Relaxed point defects in HfAl4C4 (P-3m1)

Each is one defect in a periodic cell, named by the atoms that it adds and removes. Nearby atoms may have rearranged, and its site needn't be the most stable one. Unless it was free, the lattice is the bulk crystal's, which may come from another functional.

N in place of one C atom (Al56C55Hf14N), relaxed in LDA:
126
Lattice="-8.2379 -2.8537 0 1.6476 8.5611 0 4.9427 14.2685 -21.6991" pbc="T T T"
Hf 0.001 13.317 -20.396
Hf 3.298 13.319 -20.396
Hf -1.646 16.173 -20.398
Hf 1.648 16.174 -20.396
Hf 4.944 16.173 -20.398
Hf 0.001 19.026 -20.408
Hf 3.297 19.027 -20.398
C -1.645 12.366 -19.04
C 1.65 12.365 -19.04
C 0.002 15.221 -19.04
C 3.299 15.22 -19.04
C -1.645 18.074 -19.04
C 1.65 18.073 -19.04
C 4.946 18.074 -19.042
Al -3.29 11.415 -18.158
Al 0.001 11.413 -18.158
Al -1.645 14.268 -18.157
Al 1.649 14.269 -18.158
Al 0.002 17.125 -18.157
Al 3.297 17.123 -18.157
Al 4.946 19.977 -18.158
C -3.292 11.416 -16.229
C 0.004 11.414 -16.229
C 3.299 11.417 -16.229
C -1.645 14.269 -16.229
C 1.649 14.269 -16.23
C 0.003 17.123 -16.228
C 3.299 17.123 -16.229
Al -3.291 9.514 -15.926
Al 0.004 9.512 -15.926
Al -1.644 12.366 -15.925
Al 1.651 12.367 -15.927
Al 0.002 15.221 -15.926
Al 3.298 15.22 -15.926
Al 4.946 18.075 -15.925
Al -1.645 8.562 -14.094
Al -3.292 11.416 -14.098
Al 0.005 11.413 -14.099
Al 3.299 11.419 -14.099
Al -1.645 14.269 -14.097
Al 1.648 14.268 -14.099
Al 3.298 17.123 -14.097
C -4.94 6.661 -13.748
C -3.292 9.515 -13.739
C 0.004 9.512 -13.739
C -1.643 12.365 -13.748
C 1.651 12.367 -13.741
C 0.001 15.22 -13.739
C 3.296 15.219 -13.748
Al -4.939 6.675 -11.849
Al -1.643 6.66 -11.835
Al -3.294 9.51 -11.835
Al 0 9.515 -11.835
Al -1.633 12.358 -11.849
Al 1.65 12.367 -11.837
Al 3.283 15.214 -11.849
C -3.301 5.702 -10.842
C -4.938 8.565 -10.841
C -1.646 8.562 -10.836
C 1.659 8.558 -10.842
C -3.294 11.426 -10.842
C 0.004 11.412 -10.841
C 1.645 14.27 -10.841
Al -4.941 4.757 -9.932
Al -3.293 7.604 -9.853
Al 0.008 7.615 -9.853
Al -1.653 10.468 -9.853
Al 1.656 10.46 -9.855
Al -0.006 13.315 -9.855
Al 3.298 13.327 -9.855
N -4.942 4.758 -8.083
C -1.683 4.745 -7.949
C -3.3 7.577 -7.948
C 0.034 7.623 -7.948
C 1.678 10.439 -7.949
C -1.673 10.487 -7.948
C 3.304 13.357 -7.949
Al -4.946 2.923 -7.565
Al -3.351 5.671 -7.565
Al -0.023 5.712 -7.607
Al 1.71 8.532 -7.565
Al -4.927 8.582 -7.607
Al -1.646 8.563 -7.61
Al 0.011 11.394 -7.607
Al -6.601 1.911 -5.78
Al -1.647 4.744 -5.78
Al -3.293 7.614 -5.783
Al -0.002 7.611 -5.783
Al -1.645 10.463 -5.783
Al 1.66 10.472 -5.78
C -1.643 2.845 -5.475
C -4.944 2.862 -5.477
C -3.299 5.704 -5.478
C -0.009 5.711 -5.475
C -4.935 8.57 -5.475
C -1.647 8.563 -5.477
C 1.656 8.561 -5.477
Al -4.942 4.758 -5.369
Al -6.589 0.002 -3.549
Al -4.942 2.794 -3.531
Al -1.646 2.856 -3.549
Al -3.24 5.739 -3.531
Al 0.002 5.709 -3.549
Al -1.646 8.563 -3.548
Al 1.596 8.594 -3.531
C -4.942 4.758 -2.758
C -6.592 1.898 -2.668
C -3.292 1.899 -2.667
C -0.003 1.91 -2.668
C -1.64 4.759 -2.668
C -3.29 7.616 -2.667
C -0.004 7.613 -2.667
Hf -4.941 0.945 -1.297
Hf -1.651 0.957 -1.297
Hf -6.591 3.804 -1.311
Hf -3.29 3.804 -1.311
Hf 0.002 3.806 -1.305
Hf -4.941 6.662 -1.311
Hf -1.639 6.662 -1.297
C -6.588 -0.003 -0.007
C -3.294 0.001 0.001
C -4.941 2.858 -0.011
C -1.649 2.857 -0.007
C -6.585 5.707 -0.011
C -3.296 5.707 -0.011
C 0.006 5.711 -0.007
